Relaxed crystal structures

BaSrInNbO6 (F-43m), relaxed in r2SCAN+rVV10:
{"group": "F-43m", "cell": {"a": 8.218}, "sites": [["Ba", "4a", 0, 0, 0], ["Sr", "4b", 0.5, 0.5, 0.5], ["In", "4c", 0.25, 0.25, 0.25], ["Nb", "4d", 0.75, 0.75, 0.75], ["O", "24g", 0.5093, 0.25, 0.25]]}

NaSrSnNbO6 (F-43m), relaxed in r2SCAN+rVV10:
{"group": "F-43m", "cell": {"a": 7.994}, "sites": [["Na", "4a", 0, 0, 0], ["Sr", "4b", 0.5, 0.5, 0.5], ["Sn", "4c", 0.25, 0.25, 0.25], ["Nb", "4d", 0.75, 0.75, 0.75], ["O", "24g", 0.5038, 0.25, 0.25]]}

NaSrSnNbO6 (P21), relaxed in r2SCAN+rVV10:
{"group": "P2_1", "cell": {"a": 5.595, "b": 5.612, "c": 7.947, "beta": 90.07}, "sites": [["Na", "2a", 0.7464, 0.018, 0.0001], ["Sr", "2a", 0.7542, 0.9796, 0.5], ["Sn", "2a", 0.7508, 0.5009, 0.7544], ["Nb", "2a", 0.7497, 0.5011, 0.2388], ["O", "2a", 0.8228, 0.4873, 0.0043], ["O", "2a", 0.6916, 0.5088, 0.4968], ["O", "2a", 0.4609, 0.2824, 0.7804], ["O", "2a", 0.0304, 0.7316, 0.713], ["O", "2a", 0.4708, 0.2908, 0.2207], ["O", "2a", 0.021, 0.7229, 0.2871]]}

Ba2LaNbO6 (C2/m), relaxed in r2SCAN+rVV10:
{"group": "C2/m", "cell": {"a": 10.494, "b": 6.068, "c": 6.157, "beta": 125.17}, "sites": [["Ba", "4i", 0.2478, 0, 0.7411], ["La", "2a", 0, 0, 0], ["Nb", "2d", 0, 0.5, 0.5], ["O", "4i", 0.2735, 0, 0.2], ["O", "8j", 0.0406, 0.2683, 0.3156]]}

Ba3CaNb2O9 (P-3m1), relaxed in r2SCAN+rVV10:
{"group": "P-3m1", "cell": {"a": 5.893, "c": 7.273}, "sites": [["Ba", "1a", 0, 0, 0], ["Ba", "2d", "1/3", "2/3", 0.329], ["Ca", "1b", 0, 0, 0.5], ["Nb", "2d", "1/3", "2/3", 0.8299], ["O", "3e", 0.5, 0, 0], ["O", "6i", 0.1767, 0.8233, 0.6863]]}
